Relaxed structures from a DFT study of the reaction Al(C2H5)3* → Al(C2H5)2* + C2H5* on Al/Ni-terminated NiAl(110) precovered with 3.2 C2H5 per nm²

They can include metastable forms and reference structures, such as a clean host or a free molecule. Learned potentials proposed many of the starting structures, and made any amorphous part.

A slab (Al32C6H15Ni32), relaxed in rev-vdW-DF2 with the first 32 atoms held:
85
Lattice="9.9787 0 0 -3.3262 9.408 0 0 0 25" pbc="T T F"
Ni 0 0 6
Al 2.495 0 6
Ni 4.989 0 6
Al 7.484 0 6
Al -0.832 2.352 6
Ni 1.663 2.352 6
Al 4.158 2.352 6
Ni 6.652 2.352 6
Ni -1.663 4.704 6
Al 0.832 4.704 6
Ni 3.326 4.704 6
Al 5.821 4.704 6
Al -2.495 7.056 6
Ni 0 7.056 6
Al 2.495 7.056 6
Ni 4.989 7.056 6
Al 0.832 1.176 8.037
Ni 3.326 1.176 8.037
Al 5.821 1.176 8.037
Ni 8.316 1.176 8.037
Ni 0 3.528 8.037
Al 2.495 3.528 8.037
Ni 4.989 3.528 8.037
Al 7.484 3.528 8.037
Al -0.832 5.88 8.037
Ni 1.663 5.88 8.037
Al 4.158 5.88 8.037
Ni 6.653 5.88 8.037
Ni -1.663 8.232 8.037
Al 0.832 8.232 8.037
Ni 3.326 8.232 8.037
Al 5.821 8.232 8.037
Al -0.824 2.341 10.046
Ni 1.641 2.321 10.031
Al 4.172 2.337 10.038
Ni -1.624 4.692 10.028
Ni 3.35 4.713 10.017
Al 5.848 4.704 10.017
Al -2.478 7.037 10.04
Ni 4.988 7.042 10.026
Ni -3.293 9.398 10.049
Al -0.81 9.373 10.028
Ni 5.025 0.013 10.076
Al 7.52 0.015 10.063
Ni 6.652 2.307 10.117
Al 0.86 4.696 10.115
Ni 0.038 7.014 10.07
Al 2.497 7.037 10.069
Ni 3.319 1.147 11.928
Ni 4.999 3.561 11.905
Ni 3.354 8.275 11.916
Ni 8.358 1.188 12.021
Ni -0.007 3.49 12.028
Al 2.53 3.491 12.038
Ni 6.651 5.882 11.973
Ni -1.655 8.195 11.96
Al 7.449 3.584 12.067
Al 0.822 8.241 12.112
Al 5.823 8.191 12.119
Al 0.885 1.121 12.159
Al -0.816 5.861 12.165
Ni 1.753 5.9 12.157
Al 4.166 5.862 12.174
Al 5.819 1.19 12.487
C -0.267 1.86 13.811
H 8.646 1.547 13.96
H -0.286 2.959 14.01
C 2.696 5.889 14.037
H 3.786 6.069 14.236
H 2.255 6.825 14.407
C 5.755 1.41 14.525
H 2.764 3.766 14.618
H 4.83 1.968 14.752
H 6.589 2.081 14.802
H 0.534 0.093 14.864
C 0.56 1.192 14.939
H 1.62 1.489 14.906
H 1.198 4.559 14.905
C 2.286 4.714 14.928
H 1.616 8.878 15.116
H 3.391 8.932 15.094
C 5.814 0.112 15.332
H 0.155 1.479 15.924
H 2.587 4.891 15.977
H 5.814 0.299 16.42
